Relaxed structures from a DFT study of an O vacancy near the interface of amorphous Al2O3 on amorphous SiO2

They can include metastable forms and reference structures, such as a clean host or a free molecule. Learned potentials proposed many of the starting structures, and made any amorphous part.

A periodic cell (Al52O147Si35, charge +1, net moment 1 μB), relaxed in HSE06:
234
Lattice="11 0 0 0 11 0 0 0 24.3453" pbc="T T T"
O 2.915 6.325 0.078
Al 2.542 2.979 0.243
Si 7.198 7.307 0.196
Al 5.178 0.974 0.276
Al 2.386 8.076 0.327
Al 6.072 3.939 0.382
Si 8.982 5.082 0.357
O 1.161 1.925 0.534
O 4.173 8.709 0.464
O 1.818 9.69 0.72
Al 0.826 0.141 0.771
O 3.972 2.121 0.791
Al 10.641 2.799 0.95
O 7.737 4.278 1.072
Al 9.981 7.755 1.099
O 8.202 8.274 1.145
O 6.227 6.471 1.15
O 9.473 1.608 1.253
O 9.753 6.012 1.515
O 2.735 4.093 1.644
O 5.327 0.072 1.79
O 1.875 7.526 1.906
Al 2.503 5.873 1.996
Al 4.573 9.489 2.026
O 5.539 3.926 2.071
O 0.085 3.64 2.464
O 10.554 8.564 2.488
O 0.706 10.863 2.546
Al 8.611 1.248 2.65
Al 4.019 3.19 2.557
Al 1.386 9.118 2.651
Al 7.575 9.075 2.709
Al 5.565 6.626 2.763
O 5.859 8.461 2.756
O 7.63 10.807 2.801
Al 7.192 4.082 2.955
Al 10.337 5.178 2.985
O 3.872 6.286 3.106
O 3.253 9.729 3.135
O 7.202 2.242 3.169
Al 6.003 0.87 3.299
O 1.44 5.436 3.504
O 8.825 4.383 3.648
O 4.5 1.874 3.679
Al 1.28 3.615 3.828
O 6.456 5.572 3.886
Al 0.418 0.725 3.997
O 9.755 1.366 3.992
O 8.416 8.383 4.04
O 1.696 1.907 4.115
O 3.11 3.85 4.224
O 10.138 6.338 4.241
Al 10.268 8.063 4.251
O 1.037 8.589 4.41
Al 3.006 5.687 4.656
Al 3.909 10.221 4.702
O 5.613 10.742 4.657
Al 3.32 2.18 5.058
O 0.029 3.463 5.298
Al 9.129 5.27 5.302
Al 9.531 2.421 5.371
O 0.314 10.816 5.521
O 3.582 8.759 5.626
O 3.084 0.438 5.668
O 4.383 5.648 5.747
Al 6.201 5.942 5.698
Al 7.921 8.221 5.758
Al 1.876 8.303 5.905
O 8.51 3.675 6.047
O 7.986 6.408 5.973
O 2.018 6.571 6.107
O 6.099 7.737 6.076
O 9.883 8.357 6.137
O 8.031 10.043 6.09
Al 6.553 0.009 6.211
Al 9.743 10.429 6.445
O 6.652 1.669 6.505
Al 1.657 0.095 6.648
O 9.629 1.284 6.685
O 3.553 2.935 6.682
O 10.323 5.538 6.653
O 6.13 4.567 6.924
Al 4.755 8.51 6.899
Al 0.014 4.01 7.008
Al 7.181 3.173 7.09
Al 4.37 4.54 7.226
O 5.643 9.983 7.25
O 1.722 9.454 7.364
O 1.599 4.247 7.639
Al 9.875 6.95 7.599
O 1.327 1.45 7.699
Al 1.909 5.967 7.828
O 10.121 10.526 8.18
Al 10.569 1.341 8.322
Al 2.554 2.812 8.257
O 10.182 3.151 8.328
O 3.61 5.876 8.305
O 0.501 6.945 8.452
O 8.805 8.144 8.49
O 4.038 8.755 8.531
O 8.766 5.72 8.712
O 7.398 3.316 8.896
O 4.288 3.614 8.943
Al 2.464 9.363 9.031
Al 5.725 9.612 9.001
Al 8.945 9.733 9.217
Al 9.012 4.072 9.308
O 7.331 10.401 9.318
Al 7.797 7.018 9.389
O 6.263 7.915 9.59
O 5.064 0.118 9.716
Al 5.872 3.652 9.8
O 1.964 2.719 9.94
O 2.438 10.851 9.97
Al 3.758 5.331 10.109
O 1.804 5.439 10.135
O 10.852 1.059 10.159
Al 0.713 6.857 10.236
O 1.929 8.184 10.306
O 5.653 5.289 10.358
Al 6.675 0.651 10.515
Al 1.596 1.234 10.825
O 9.547 9.882 10.816
O 8.306 1.228 10.901
O 9.785 4.157 10.861
O 5.943 2.422 11.081
O 7.817 6.749 11.116
O 4.04 6.852 11.11
Al 4.035 10.828 11.118
Si 9.668 0.428 11.18
Al 5.896 6.968 11.191
O 10.349 7.254 11.167
Al 1.558 3.96 11.272
Si 2.97 7.962 11.618
O 3.35 4.153 11.681
O 3.73 9.302 11.848
O 5.805 10.946 11.94
O 3.057 0.925 12.113
Si 9.085 7.073 12.135
O 0.962 2.377 12.19
O 7.606 3.992 12.217
Si 9.189 4.287 12.362
Si 6.447 2.98 12.584
O 0.925 4.982 12.57
O 10.212 0.622 12.685
O 6.048 7.782 12.743
O 2.041 7.377 12.781
O 9.287 5.745 13.024
O 8.605 8.23 13.151
Si 10.797 2.005 13.299
O 5.328 3.888 13.319
Si 3.722 4.03 13.28
O 9.747 3.194 13.379
Si 6.109 0.262 13.497
O 6.859 1.711 13.499
Si 1.649 5.991 13.567
Si 3.253 1.093 13.744
Si 7.098 8.428 13.768
O 3.147 2.686 13.999
O 3.065 5.296 14.052
O 6.94 10.036 14.079
O 4.676 0.489 14.201
O 2.172 0.241 14.577
O 0.136 1.719 14.841
O 0.672 6.429 14.762
O 6.971 7.768 15.24
Si 1.053 0.684 15.662
Si 10.939 6.574 16.177
O 0.27 10.435 16.287
O 9.732 5.505 16.392
O 10.321 8.056 16.429
Si 6.777 7.887 16.827
O 1.746 1.476 16.865
O 5.3 7.353 17.233
O 1.073 6.331 17.29
Si 10.627 9.371 17.318
O 7.004 9.455 17.307
O 7.703 6.76 17.528
O 8.079 1.221 17.639
Si 8.726 5.53 17.668
O 8.042 4.037 17.822
O 1.524 3.839 17.876
O 3.087 8.335 17.984
O 9.347 10.002 18.066
Si 7.864 10.622 18.09
Si 1.686 2.293 18.228
Si 1.769 5.354 18.341
Si 4.153 7.165 18.316
O 3.345 5.747 18.359
Si 7.854 2.589 18.549
O 0.587 8.946 18.55
O 3.074 2.07 19.029
O 9.598 5.97 18.962
O 6.349 2.323 19.146
Si 2.095 8.984 19.067
O 0.518 1.71 19.223
O 2.495 10.515 19.246
O 7.107 10.825 19.539
O 1.038 5.516 19.792
O 8.843 2.645 19.862
O 4.709 7.375 19.852
Si 3.109 0.782 20.002
Si 6.139 1.015 20.099
O 4.64 0.467 20.291
Si 10.53 5.882 20.264
O 2.309 8.147 20.461
Si 0.496 1.33 20.811
Si 3.68 7.527 21.09
O 10.512 0.097 21.192
O 2.061 1.068 21.239
Si 9.425 3.272 21.245
O 9.775 4.816 21.199
O 10.594 7.167 21.227
O 6.449 1.483 21.597
O 10.819 2.546 21.632
O 3.493 6.137 21.882
O 4.161 8.616 22.2
O 8.307 3.096 22.426
Si 10.789 8.174 22.455
O 9.447 9.116 22.459
Si 9.777 10.703 22.607
Si 7.454 1.776 22.779
O 8.397 0.494 22.936
O 2.601 3.984 23.207
Si 3.548 5.28 23.26
Si 5.038 9.12 23.434
O 6.428 8.283 23.523
O 5.191 10.701 23.467
O 5.048 4.782 23.637
O 8.252 6.264 23.822
O 10.756 10.866 23.83
O 10.973 7.625 23.998
O 6.475 2.167 24.099
O 10.111 4.086 24.229

A periodic cell (Al52O147Si35), relaxed in HSE06:
234
Lattice="11 0 0 0 11 0 0 0 24.3453" pbc="T T T"
Al 5.52 1.093 0.146
O 0.776 2.247 0.062
Al 2.55 2.556 0.185
O 3.579 9.149 0.234
O 2.833 6.28 0.267
Si 8.665 5.324 0.443
Si 6.872 7.567 0.376
O 4.473 2.455 0.502
Al 10.386 3.011 0.729
Al 5.812 4.921 0.723
Al 0.605 0.625 0.823
O 2.471 0.73 0.787
O 9.667 1.463 1.209
O 7.473 4.466 1.19
O 5.865 6.655 1.308
Al 9.674 7.868 1.253
O 7.92 8.418 1.32
Al 3.525 10.536 1.481
O 1.709 8.04 1.603
O 5.135 0.243 1.711
O 9.405 6.141 1.664
O 2.571 3.458 1.778
Al 2.318 6.421 2.023
Al 4.186 2.993 2.205
O 10.806 3.617 2.336
O 5.302 4.303 2.272
Al 8.508 1.296 2.511
O 0.524 10.891 2.488
O 10.404 8.583 2.616
Al 1.139 9.221 2.828
O 7.478 10.891 2.806
O 1.124 5.53 2.884
Al 7.319 9.155 2.94
O 7.058 2.329 2.986
Al 10.242 5.203 2.965
O 2.948 9.963 3.047
Al 1.443 3.673 3.138
Al 7.052 4.19 3.058
Al 5.352 6.828 3.073
Al 5.905 0.905 3.241
O 5.75 8.492 3.159
O 3.586 6.523 3.278
O 4.393 2.008 3.645
O 8.694 4.444 3.691
Al 0.248 0.874 3.929
O 1.547 2.022 3.931
O 9.54 1.398 3.957
O 6.347 5.68 4.033
O 8.339 8.414 4.135
O 10.137 6.294 4.328
Al 10.137 8.023 4.349
O 2.688 4.086 4.404
O 0.942 8.549 4.47
Al 3.811 10.293 4.564
O 5.501 10.863 4.65
Al 2.985 5.742 4.835
Al 3.09 2.35 4.965
Al 9.35 2.398 5.408
O 10.784 3.378 5.396
Al 9.107 5.208 5.354
O 0.189 10.886 5.443
O 2.941 0.525 5.535
O 3.52 8.828 5.543
Al 6.198 5.961 5.842
Al 7.85 8.236 5.846
O 4.373 5.696 5.851
Al 1.838 8.344 5.93
O 8.313 3.674 6.053
O 7.997 6.418 6.077
O 1.961 6.61 6.141
O 7.918 10.06 6.128
Al 6.442 0.056 6.203
O 6.071 7.739 6.228
O 9.809 8.383 6.191
Al 9.646 10.435 6.437
Al 1.56 0.153 6.55
O 6.53 1.694 6.575
O 9.465 1.248 6.723
O 3.476 2.965 6.667
O 10.271 5.496 6.735
Al 4.669 8.576 6.848
Al 10.937 3.937 7.02
O 6.064 4.61 7.074
Al 7.074 3.18 7.165
O 5.532 10.037 7.246
Al 4.297 4.538 7.286
O 1.66 9.518 7.318
Al 9.757 6.91 7.618
O 1.232 1.453 7.675
O 1.507 4.238 7.67
Al 1.789 5.951 7.859
Al 2.472 2.807 8.229
O 10.071 10.493 8.175
Al 10.474 1.316 8.316
O 10.09 3.112 8.366
O 3.491 5.854 8.35
O 0.41 6.972 8.468
O 8.703 8.121 8.507
O 3.949 8.742 8.487
O 8.681 5.7 8.772
O 7.332 3.294 8.963
O 4.221 3.591 8.963
Al 2.385 9.377 8.992
Al 5.665 9.597 8.979
Al 8.887 9.715 9.211
Al 8.95 4.048 9.346
O 7.273 10.381 9.306
Al 7.7 7.002 9.418
O 6.174 7.916 9.632
O 5.013 0.096 9.709
Al 5.793 3.643 9.829
O 1.884 2.725 9.919
O 2.383 10.846 9.951
Al 3.671 5.329 10.13
O 10.797 1.028 10.158
O 1.7 5.452 10.171
Al 0.629 6.881 10.243
O 1.855 8.207 10.296
O 5.569 5.281 10.394
Al 6.627 0.625 10.504
Al 1.545 1.234 10.789
O 9.484 9.861 10.816
O 8.254 1.207 10.899
O 9.757 4.145 10.889
O 5.885 2.389 11.092
O 7.734 6.74 11.148
O 3.958 6.864 11.116
Al 3.982 10.809 11.092
Si 9.615 0.407 11.182
Al 5.811 6.96 11.221
O 10.274 7.249 11.198
Al 1.475 3.949 11.263
Si 2.884 7.975 11.613
O 3.287 4.145 11.66
O 3.635 9.317 11.876
O 5.777 10.892 11.93
O 3.068 0.992 12.026
O 0.909 2.349 12.174
O 7.568 3.953 12.221
Si 9.008 7.059 12.157
Si 9.145 4.271 12.383
Si 6.411 2.935 12.584
O 0.885 4.93 12.614
O 10.147 0.611 12.694
O 1.951 7.361 12.76
O 5.962 7.737 12.795
O 9.222 5.731 13.046
O 8.527 8.217 13.171
Si 10.755 1.991 13.295
O 5.285 3.844 13.308
Si 3.684 4.018 13.252
O 9.704 3.18 13.4
Si 6.058 0.222 13.488
O 6.829 1.663 13.494
Si 1.631 5.964 13.562
Si 3.217 1.107 13.657
Si 7.024 8.38 13.809
O 3.084 2.686 13.974
O 3.074 5.308 14.017
O 6.837 9.986 14.125
O 4.62 0.5 14.164
O 2.099 0.197 14.365
O 0.134 1.726 14.834
O 0.705 6.368 14.8
O 6.952 7.685 15.271
Si 1.076 0.63 15.54
O 0.291 10.368 16.113
Si 0.058 6.495 16.252
O 9.886 5.413 16.54
O 10.442 7.974 16.475
O 1.908 1.319 16.714
Si 6.88 7.813 16.871
Si 10.755 9.353 17.243
O 1.234 6.253 17.32
O 7.132 9.396 17.266
O 5.447 7.266 17.39
O 7.851 6.711 17.545
O 8.158 1.183 17.589
O 1.873 3.717 17.708
Si 8.897 5.524 17.826
O 8.267 4.008 18.035
O 3.245 8.301 18.031
O 9.489 9.984 17.986
Si 8.004 10.569 18.024
Si 2.035 2.165 18.057
Si 1.905 5.203 18.323
O 3.454 5.675 18.425
Si 4.25 7.093 18.418
O 0.785 9.093 18.443
Si 8.106 2.49 18.621
O 3.486 1.857 18.714
O 0.945 1.644 19.149
O 9.757 6.12 19.081
Si 2.231 8.983 19.078
O 6.675 2.261 19.375
O 2.763 10.431 19.46
O 7.36 10.688 19.508
O 1.07 5.167 19.719
O 9.216 2.314 19.811
Si 3.494 0.777 19.922
O 4.703 7.256 19.99
Si 6.504 0.871 20.211
O 4.979 0.419 20.313
Si 10.646 5.654 20.362
O 2.244 8.03 20.405
Si 1.02 1.532 20.776
O 9.589 4.615 21.031
O 2.598 1.379 21.149
Si 3.586 7.481 21.139
Si 9.727 3.039 21.182
O 0.166 0.327 21.384
O 0.322 2.84 21.378
O 0.032 6.578 21.611
O 6.941 1.058 21.722
O 10.532 8.987 21.926
O 3.245 6.186 22.033
O 4.083 8.678 22.109
O 8.944 2.473 22.472
Si 10.494 10.454 22.563
Si 0.193 7.742 22.723
Si 8.027 1.204 22.883
O 8.97 10.899 22.885
O 4.949 10.93 23.346
O 2.643 3.882 23.357
Si 3.417 5.252 23.358
Si 4.725 9.376 23.388
O 4.995 5.073 23.608
O 6.072 8.548 23.771
O 7.759 6.422 23.961
O 10.261 7.546 24.043
O 0.288 10.422 23.966
O 7.193 1.434 24.243
O 9.704 4.331 24.171
Al 2.162 7.999 24.213

A periodic cell (Al52O148Si35), relaxed in r2SCAN:
235
Lattice="11 0 0 0 11 0 0 0 24.3453" pbc="T T T"
O 2.989 6.288 0.105
Al 2.487 8.203 0.072
Al 5.184 0.966 0.233
Al 2.55 3.042 0.19
Si 7.143 7.249 0.183
O 4.313 8.557 0.288
Al 6.087 3.867 0.384
Si 8.956 5.059 0.398
O 1.194 1.968 0.555
O 4.009 2.188 0.686
O 2.542 10.066 0.74
Al 1.172 0.167 0.795
Al 10.617 2.772 0.94
O 7.729 4.213 1.119
O 6.139 6.457 1.141
O 9.37 1.644 1.188
Al 9.833 7.698 1.209
O 8.09 8.237 1.187
O 2.688 4.106 1.637
O 9.584 5.962 1.651
O 1.884 7.708 1.705
O 5.162 0.102 1.777
Al 4.137 9.639 1.767
Al 2.455 5.963 1.877
O 5.513 3.916 2.069
Al 3.985 3.213 2.52
O 0.008 3.584 2.48
O 0.744 10.762 2.503
Al 8.533 1.231 2.59
O 10.52 8.505 2.554
Al 5.46 6.713 2.733
O 5.658 8.52 2.722
Al 7.366 9.066 2.699
O 7.52 10.805 2.736
Al 1.35 9.025 2.804
Al 7.148 4.083 2.959
Al 10.308 5.141 3.038
O 3.766 6.317 3.088
O 7.143 2.224 3.193
O 3.131 9.665 3.229
Al 5.922 0.848 3.258
O 1.333 5.478 3.395
O 4.436 1.9 3.659
O 8.785 4.281 3.743
Al 1.249 3.607 3.765
Al 0.382 0.684 3.924
O 9.716 1.325 3.92
O 6.398 5.619 3.856
O 8.293 8.395 4.026
O 1.648 1.882 4.068
O 3.015 3.871 4.227
O 10.039 6.314 4.28
Al 10.158 8.035 4.281
O 0.962 8.493 4.484
Al 2.935 5.697 4.615
Al 3.892 10.164 4.711
O 5.566 10.762 4.668
Al 3.261 2.167 5.03
Al 9.47 2.47 5.248
O 0.002 3.479 5.256
Al 9.056 5.263 5.344
O 0.274 10.788 5.47
O 3.052 0.418 5.656
O 4.324 5.643 5.715
Al 6.138 5.95 5.663
Al 7.837 8.235 5.75
O 3.525 8.73 5.68
O 7.92 6.414 6
Al 1.828 8.264 5.959
O 8.496 3.672 6.115
O 1.953 6.526 6.106
O 6.033 7.741 6.082
O 9.791 8.351 6.138
O 7.969 10.067 6.086
Al 6.486 0.027 6.213
Al 9.68 10.482 6.394
Al 1.61 0.083 6.608
O 9.615 1.326 6.598
O 6.58 1.674 6.574
O 3.51 2.925 6.663
O 10.278 5.532 6.677
O 6.084 4.573 6.91
Al 4.705 8.492 6.938
Al 10.961 3.987 6.976
Al 7.139 3.182 7.107
Al 4.322 4.54 7.191
O 5.594 9.978 7.256
O 1.653 9.454 7.378
O 1.544 4.226 7.634
Al 9.821 6.963 7.587
O 1.286 1.436 7.674
Al 1.852 5.942 7.826
O 10.05 10.562 8.141
Al 2.511 2.798 8.231
Al 10.522 1.355 8.282
O 10.149 3.148 8.334
O 3.568 5.89 8.286
O 0.462 6.969 8.435
O 8.765 8.154 8.504
O 3.99 8.769 8.569
O 8.722 5.726 8.722
O 7.363 3.327 8.913
O 4.249 3.627 8.931
Al 2.406 9.377 9.032
Al 5.683 9.636 9.006
Al 8.904 9.753 9.198
Al 8.985 4.077 9.31
O 7.292 10.424 9.315
Al 7.749 7.024 9.389
O 6.22 7.937 9.604
O 5.024 0.155 9.706
Al 5.829 3.665 9.791
O 1.927 2.729 9.921
O 2.398 10.862 9.972
O 10.819 1.072 10.141
Al 3.725 5.347 10.091
O 1.764 5.453 10.111
Al 0.674 6.873 10.213
O 1.883 8.202 10.316
O 5.618 5.304 10.358
Al 6.644 0.682 10.501
Al 1.559 1.25 10.81
O 9.518 9.9 10.797
O 8.277 1.256 10.903
O 9.782 4.171 10.861
O 5.905 2.436 11.078
O 7.778 6.753 11.119
O 3.999 6.865 11.115
Al 4.004 10.845 11.108
Si 9.64 0.448 11.169
Al 1.515 3.973 11.25
Al 5.859 6.982 11.207
O 10.316 7.264 11.151
Si 2.931 7.983 11.623
O 3.315 4.163 11.661
O 3.699 9.323 11.855
O 5.791 10.948 11.928
O 3.047 0.966 12.09
Si 9.057 7.089 12.122
O 0.933 2.393 12.181
O 7.589 4.007 12.201
Si 9.172 4.306 12.36
Si 6.427 2.995 12.573
O 0.898 5.001 12.557
O 10.184 0.639 12.681
O 2.005 7.405 12.794
O 6.027 7.787 12.77
O 9.261 5.767 13.025
O 8.597 8.276 13.112
Si 10.775 2.021 13.3
O 5.305 3.905 13.304
Si 3.696 4.046 13.26
O 9.723 3.213 13.384
Si 6.092 0.273 13.485
O 6.848 1.724 13.486
Si 1.624 6.004 13.563
Si 3.233 1.117 13.723
Si 7.103 8.442 13.773
O 3.117 2.708 13.994
O 3.052 5.319 14.031
O 6.913 10.048 14.09
O 4.657 0.515 14.185
O 2.146 0.247 14.528
O 0.135 1.748 14.841
O 0.658 6.415 14.773
O 7.08 7.765 15.241
Si 1.046 0.684 15.641
Si 10.972 6.563 16.215
O 0.244 10.428 16.22
O 9.784 5.482 16.464
O 10.345 8.043 16.451
Si 6.865 7.889 16.831
O 1.769 1.417 16.861
O 5.376 7.345 17.169
O 1.131 6.34 17.304
Si 10.684 9.371 17.312
O 7.09 9.466 17.291
O 7.776 6.776 17.575
O 8.174 1.234 17.686
O 1.674 3.821 17.772
Si 8.816 5.562 17.773
O 3.202 8.387 17.922
O 8.153 4.06 17.966
O 9.428 9.996 18.101
Si 7.948 10.621 18.108
Si 1.805 2.286 18.201
Si 1.85 5.327 18.315
O 3.414 5.761 18.301
Si 4.231 7.177 18.268
O 0.706 8.99 18.495
Si 7.984 2.583 18.646
O 3.223 2.035 18.942
O 9.715 6.079 19.022
Si 2.209 8.998 19.037
O 0.663 1.78 19.263
O 6.492 2.319 19.269
O 2.601 10.52 19.32
O 7.201 10.78 19.555
O 1.111 5.372 19.768
O 4.812 7.344 19.787
O 9.001 2.576 19.935
Si 3.253 0.81 20.004
Si 6.289 0.979 20.181
O 4.77 0.495 20.339
Si 10.656 5.864 20.325
O 2.411 8.078 20.36
Si 0.686 1.439 20.867
Si 3.794 7.55 21.044
O 9.775 4.828 21.197
O 10.774 0.186 21.305
O 2.265 1.21 21.253
Si 9.541 3.265 21.315
O 10.911 7.07 21.332
O 6.672 1.332 21.683
O 0.002 2.657 21.68
O 3.644 6.198 21.908
O 4.383 8.725 21.987
O 9.872 9.095 22.395
O 8.451 3.01 22.503
Si 0.023 7.962 22.675
Si 10.077 10.657 22.694
Si 7.65 1.659 22.888
O 8.655 0.41 23.022
O 1.556 8.384 22.968
O 2.622 4.03 23.145
Si 3.617 5.296 23.26
Si 5.173 9.094 23.326
O 6.545 8.226 23.404
O 5.334 10.674 23.461
O 5.1 4.712 23.608
O 8.143 6.148 23.839
O 0.006 10.755 23.979
O 6.577 2.087 24.14
O 10.57 7.309 24.078
O 10.138 4.118 24.267
